Relaxed point defects in NiPtSi2 (P21/m)

Each is one defect in a periodic cell, named by the atoms that it adds and removes. Nearby atoms may have rearranged, and its site needn't be the most stable one. Unless it was free, the lattice is the bulk crystal's, which may come from another functional.

One interstitial P atom (Ni16PPt16Si32), relaxed in r2SCAN with the lattice free:
65
Lattice="-5.2646 -7.0679 -5.8919 5.2646 -7.0679 5.8919 -10.6177 0 -0.0114" pbc="T T T"
Pt -7.963 -6.225 -4.754
Pt -13.25 -6.127 -4.797
Ni -10.595 -6.242 -4.077
Ni -5.286 -6.106 -4.146
Si -9.03 -7.975 -3.463
Si -9.045 -4.442 -3.519
Si -3.751 -4.384 -3.477
Si -3.747 -7.735 -3.443
Ni -4.52 -9.725 -2.858
Si -12.227 -9.725 -2.545
Si -6.811 -9.725 -2.454
Si -12.24 -6.218 -2.524
Si -6.88 -6.178 -2.504
Ni -10.665 -11.453 -1.896
Ni -10.665 -7.997 -1.896
Ni -10.67 -4.501 -1.942
Ni -5.358 -4.361 -1.854
Ni -5.357 -11.689 -1.696
Ni -5.357 -7.76 -1.696
Pt -7.989 -11.474 -1.236
Pt -2.681 -11.461 -1.229
Pt -7.989 -7.976 -1.236
Pt -2.681 -7.988 -1.229
Pt -8.015 -4.439 -1.242
Pt -2.686 -4.414 -1.24
Si -9.7 -2.657 -0.852
Si -9.756 -13.199 -0.592
Si -9.756 -6.251 -0.592
Si -4.504 -13.372 -0.465
Si -9.78 -9.725 -0.548
Si -4.542 -9.725 -0.487
Si -4.504 -6.078 -0.465
Si -4.514 -2.657 -0.511
Si -0.873 -4.681 0.301
Si -0.873 -0.632 0.301
Si -0.898 -11.459 0.409
Si -0.898 -7.991 0.409
Si -6.24 -4.405 0.444
Si -6.24 -0.908 0.444
Si -6.189 -11.523 0.48
Si -6.189 -7.926 0.48
Pt -7.996 -9.725 1.123
Pt -2.704 -9.725 1.11
Pt -7.985 -6.255 1.095
Pt -2.699 -6.157 1.138
Pt -7.992 -2.657 1.127
Pt -2.74 -2.657 1.162
P -0.315 -2.657 1.178
Ni -5.342 -9.725 1.749
Ni -0.032 -9.725 1.749
Ni -0.021 -6.276 1.746
Ni -5.331 -6.14 1.815
Ni -5.344 -2.657 1.767
Si 1.513 -7.997 2.415
Si -3.781 -7.94 2.373
Si 1.517 -4.647 2.449
Si -3.766 -4.407 2.429
Si -6.923 -9.725 3.376
Si -1.647 -9.725 3.368
Si -6.976 -6.163 3.368
Si -1.615 -6.204 3.387
Ni -0.093 -8.021 4.038
Ni -5.405 -7.881 3.95
Pt 2.579 -7.968 4.652
Pt -2.75 -7.943 4.65
